Relaxed structures from a DFT study of rutile TiO2; (111) film strained 50% of the way to the lattice of IrO2

They can include metastable forms, forms that only their symmetry keeps from distorting, and reference structures, such as a clean host or a free molecule. Many lattices were held, and may come from another functional. Learned potentials proposed many of the starting structures, and made any amorphous part.

A crystal, started in the rutile structure (TiO2), relaxed in PBEsol while clamped as a (111) film:
{"group": "C2/m", "cell": {"a": 13.453, "b": 6.41, "c": 6.525, "beta": 118.49}, "sites": [["O", "4g", 0, 0.1954, 0], ["O", "4h", 0, 0.3045, 0.5], ["O", "4i", 0.1239, 0.5, 0.3202], ["O", "4i", 0.1247, 0, 0.819], ["O", "4i", 0.1249, 0, 0.4285], ["O", "4i", 0.1254, 0.5, 0.9309], ["O", "8j", 0.25, 0.1955, 0.2496], ["Ti", "2b", 0, 0.5, 0], ["Ti", "2c", 0, 0, 0.5], ["Ti", "4i", 0.1249, 0.5, 0.6391], ["Ti", "4i", 0.125, 0, 0.1107], ["Ti", "4i", 0.2499, 0, 0.7305]]}
